Relaxed point defects in VMoTc2 (Fm-3m)

Each is one defect in a periodic cell, named by the atoms that it adds and removes. Nearby atoms may have rearranged, and its site needn't be the most stable one. Unless it was free, the lattice is the bulk crystal's, which may come from another functional.

One interstitial H atom (HMo8Tc16V8, net moment 3.3 μB), relaxed in r2SCAN with the lattice free:
33
Lattice="0.0012 -6.133 -6.1356 -6.1377 -6.1319 0 -0.0012 6.133 -6.1356" pbc="T T T"
V -3.08 -3.063 -12.247
V -0.024 -0.009 -12.24
Tc -4.62 -4.607 -10.72
Tc -1.559 -1.529 -10.725
V -3.088 -6.125 -9.185
Mo -3.104 -3.072 -9.185
V -0.122 -3.005 -9.185
V -3.067 -0.019 -9.185
Mo -0.012 0.01 -9.185
V -0.008 3.068 -9.185
Tc -4.62 -4.607 -7.65
Tc -4.616 -7.664 -7.641
Tc -1.55 -4.604 -7.647
Tc -4.619 -1.536 -7.649
Tc -1.559 -1.529 -7.646
Tc -1.551 1.527 -7.645
Mo -3.078 -6.142 -6.132
V -3.08 -3.063 -6.123
Mo -0.02 -3.065 -6.112
Mo -3.079 -0.009 -6.103
V -0.024 -0.009 -6.13
Mo -0.022 3.068 -6.123
Tc -4.618 -7.669 -4.586
Tc -4.618 -4.63 -4.646
Tc -1.549 -4.606 -4.59
Tc -4.617 -1.531 -4.594
Tc -1.538 -1.529 -4.59
Tc -1.551 1.529 -4.588
H -4.693 -3.851 -3.05
Mo -3.008 -3.024 -3.05
Mo -0.032 -0.017 -3.05
Tc -4.618 -4.63 -1.454
Tc -1.538 -1.529 -1.509
